Relaxed structures from a DFT study of Mo (Im-3m); under a constant hydrostatic pressure of 8 GPa, in tension along [111]

They can include metastable forms, forms that only their symmetry keeps from distorting, and reference structures, such as a clean host or a free molecule. Many lattices were held, and may come from another functional.

The crystal (Mo), relaxed in r2SCAN with its tensile strain held at 1% and its other strains free, under a hydrostatic pressure of 8 GPa:
{"group": "R-3m", "cell": {"a": 4.401, "c": 2.731}, "sites": [["Mo", "3a", 0, 0, 0]]}

The crystal (Mo), relaxed in r2SCAN with its tensile strain held at 2.5% and its other strains free, under a hydrostatic pressure of 8 GPa:
{"group": "R-3m", "cell": {"a": 4.38, "c": 2.771}, "sites": [["Mo", "3a", 0, 0, 0]]}

The crystal (Mo), relaxed in r2SCAN with its tensile strain held at 5% and its other strains free, under a hydrostatic pressure of 8 GPa:
{"group": "R-3m", "cell": {"a": 4.346, "c": 2.839}, "sites": [["Mo", "3a", 0, 0, 0]]}

The crystal (Mo), relaxed in r2SCAN with its tensile strain held at 7.5% and its other strains free, under a hydrostatic pressure of 8 GPa:
{"group": "R-3m", "cell": {"a": 4.313, "c": 2.907}, "sites": [["Mo", "3a", 0, 0, 0]]}

The crystal (Mo), relaxed in r2SCAN with its tensile strain held at 10% and its other strains free, under a hydrostatic pressure of 8 GPa:
{"group": "R-3m", "cell": {"a": 4.281, "c": 2.974}, "sites": [["Mo", "3a", 0, 0, 0]]}

The crystal (Mo), relaxed in r2SCAN with its tensile strain held at 12.5% and its other strains free, under a hydrostatic pressure of 8 GPa:
{"group": "R-3m", "cell": {"a": 4.251, "c": 3.042}, "sites": [["Mo", "3a", 0, 0, 0]]}

The crystal (Mo), relaxed in r2SCAN with its tensile strain held at 15% and its other strains free, under a hydrostatic pressure of 8 GPa:
{"group": "R-3m", "cell": {"a": 4.223, "c": 3.109}, "sites": [["Mo", "3a", 0, 0, 0]]}

The crystal (Mo), relaxed in r2SCAN with its tensile strain held at 17.5% and its other strains free, under a hydrostatic pressure of 8 GPa:
{"group": "R-3m", "cell": {"a": 4.197, "c": 3.177}, "sites": [["Mo", "3a", 0, 0, 0]]}

The crystal (Mo), relaxed in r2SCAN with its tensile strain held at 20% and its other strains free, under a hydrostatic pressure of 8 GPa:
{"group": "R-3m", "cell": {"a": 4.172, "c": 3.245}, "sites": [["Mo", "3a", 0, 0, 0]]}

The crystal (Mo), relaxed in r2SCAN with its tensile strain held at 22.5% and its other strains free, under a hydrostatic pressure of 8 GPa:
{"group": "R-3m", "cell": {"a": 4.145, "c": 3.312}, "sites": [["Mo", "3a", 0, 0, 0]]}

The crystal (Mo), relaxed in r2SCAN with its tensile strain held at 27.5% and its other strains free, under a hydrostatic pressure of 8 GPa:
{"group": "R-3m", "cell": {"a": 4.084, "c": 3.447}, "sites": [["Mo", "3a", 0, 0, 0]]}

The crystal (Mo), relaxed in r2SCAN with its tensile strain held at 25% and its other strains free, under a hydrostatic pressure of 8 GPa:
{"group": "R-3m", "cell": {"a": 4.117, "c": 3.38}, "sites": [["Mo", "3a", 0, 0, 0]]}

The crystal (Mo), relaxed in PBEsol with its tensile strain held at 1% and its other strains free, under a hydrostatic pressure of 8 GPa:
{"group": "R-3m", "cell": {"a": 4.373, "c": 2.714}, "sites": [["Mo", "3a", 0, 0, 0]]}

The crystal (Mo), relaxed in PBEsol with its tensile strain held at 2.5% and its other strains free, under a hydrostatic pressure of 8 GPa:
{"group": "R-3m", "cell": {"a": 4.352, "c": 2.754}, "sites": [["Mo", "3a", 0, 0, 0]]}

The crystal (Mo), relaxed in PBEsol with its tensile strain held at 5% and its other strains free, under a hydrostatic pressure of 8 GPa:
{"group": "R-3m", "cell": {"a": 4.318, "c": 2.821}, "sites": [["Mo", "3a", 0, 0, 0]]}

The crystal (Mo), relaxed in PBEsol with its tensile strain held at 7.5% and its other strains free, under a hydrostatic pressure of 8 GPa:
{"group": "R-3m", "cell": {"a": 4.286, "c": 2.888}, "sites": [["Mo", "3a", 0, 0, 0]]}

The crystal (Mo), relaxed in PBEsol with its tensile strain held at 10% and its other strains free, under a hydrostatic pressure of 8 GPa:
{"group": "R-3m", "cell": {"a": 4.255, "c": 2.955}, "sites": [["Mo", "3a", 0, 0, 0]]}

The crystal (Mo), relaxed in PBEsol with its tensile strain held at 12.5% and its other strains free, under a hydrostatic pressure of 8 GPa:
{"group": "R-3m", "cell": {"a": 4.225, "c": 3.023}, "sites": [["Mo", "3a", 0, 0, 0]]}

The crystal (Mo), relaxed in PBEsol with its tensile strain held at 15% and its other strains free, under a hydrostatic pressure of 8 GPa:
{"group": "R-3m", "cell": {"a": 4.196, "c": 3.09}, "sites": [["Mo", "3a", 0, 0, 0]]}

The crystal (Mo), relaxed in PBEsol with its tensile strain held at 17.5% and its other strains free, under a hydrostatic pressure of 8 GPa:
{"group": "R-3m", "cell": {"a": 4.17, "c": 3.157}, "sites": [["Mo", "3a", 0, 0, 0]]}

The crystal (Mo), relaxed in PBEsol with its tensile strain held at 20% and its other strains free, under a hydrostatic pressure of 8 GPa:
{"group": "R-3m", "cell": {"a": 4.143, "c": 3.224}, "sites": [["Mo", "3a", 0, 0, 0]]}

The crystal (Mo), relaxed in PBEsol with its tensile strain held at 25% and its other strains free, under a hydrostatic pressure of 8 GPa:
{"group": "R-3m", "cell": {"a": 4.085, "c": 3.358}, "sites": [["Mo", "3a", 0, 0, 0]]}

The crystal (Mo), relaxed in PBEsol with its tensile strain held at 22.5% and its other strains free, under a hydrostatic pressure of 8 GPa:
{"group": "R-3m", "cell": {"a": 4.117, "c": 3.291}, "sites": [["Mo", "3a", 0, 0, 0]]}

The crystal (Mo), relaxed in RPBE with its tensile strain held at 1% and its other strains free, under a hydrostatic pressure of 8 GPa:
{"group": "R-3m", "cell": {"a": 4.431, "c": 2.75}, "sites": [["Mo", "3a", 0, 0, 0]]}

The crystal (Mo), relaxed in RPBE with its tensile strain held at 2.5% and its other strains free, under a hydrostatic pressure of 8 GPa:
{"group": "R-3m", "cell": {"a": 4.411, "c": 2.791}, "sites": [["Mo", "3a", 0, 0, 0]]}

The crystal (Mo), relaxed in RPBE with its tensile strain held at 5% and its other strains free, under a hydrostatic pressure of 8 GPa:
{"group": "R-3m", "cell": {"a": 4.377, "c": 2.859}, "sites": [["Mo", "3a", 0, 0, 0]]}

The crystal (Mo), relaxed in RPBE with its tensile strain held at 7.5% and its other strains free, under a hydrostatic pressure of 8 GPa:
{"group": "R-3m", "cell": {"a": 4.344, "c": 2.927}, "sites": [["Mo", "3a", 0, 0, 0]]}

The crystal (Mo), relaxed in RPBE with its tensile strain held at 10% and its other strains free, under a hydrostatic pressure of 8 GPa:
{"group": "R-3m", "cell": {"a": 4.313, "c": 2.995}, "sites": [["Mo", "3a", 0, 0, 0]]}

The crystal (Mo), relaxed in RPBE with its tensile strain held at 12.5% and its other strains free, under a hydrostatic pressure of 8 GPa:
{"group": "R-3m", "cell": {"a": 4.283, "c": 3.063}, "sites": [["Mo", "3a", 0, 0, 0]]}

The crystal (Mo), relaxed in RPBE with its tensile strain held at 15% and its other strains free, under a hydrostatic pressure of 8 GPa:
{"group": "R-3m", "cell": {"a": 4.255, "c": 3.131}, "sites": [["Mo", "3a", 0, 0, 0]]}

The crystal (Mo), relaxed in RPBE with its tensile strain held at 17.5% and its other strains free, under a hydrostatic pressure of 8 GPa:
{"group": "R-3m", "cell": {"a": 4.23, "c": 3.199}, "sites": [["Mo", "3a", 0, 0, 0]]}

The crystal (Mo), relaxed in RPBE with its tensile strain held at 20% and its other strains free, under a hydrostatic pressure of 8 GPa:
{"group": "R-3m", "cell": {"a": 4.204, "c": 3.267}, "sites": [["Mo", "3a", 0, 0, 0]]}

The crystal (Mo), relaxed in RPBE with its tensile strain held at 25% and its other strains free, under a hydrostatic pressure of 8 GPa:
{"group": "R-3m", "cell": {"a": 4.147, "c": 3.403}, "sites": [["Mo", "3a", 0, 0, 0]]}

The crystal (Mo), relaxed in RPBE with its tensile strain held at 27.5% and its other strains free, under a hydrostatic pressure of 8 GPa:
{"group": "R-3m", "cell": {"a": 4.115, "c": 3.471}, "sites": [["Mo", "3a", 0, 0, 0]]}

The crystal (Mo), relaxed in RPBE with its tensile strain held at 22.5% and its other strains free, under a hydrostatic pressure of 8 GPa:
{"group": "R-3m", "cell": {"a": 4.177, "c": 3.335}, "sites": [["Mo", "3a", 0, 0, 0]]}
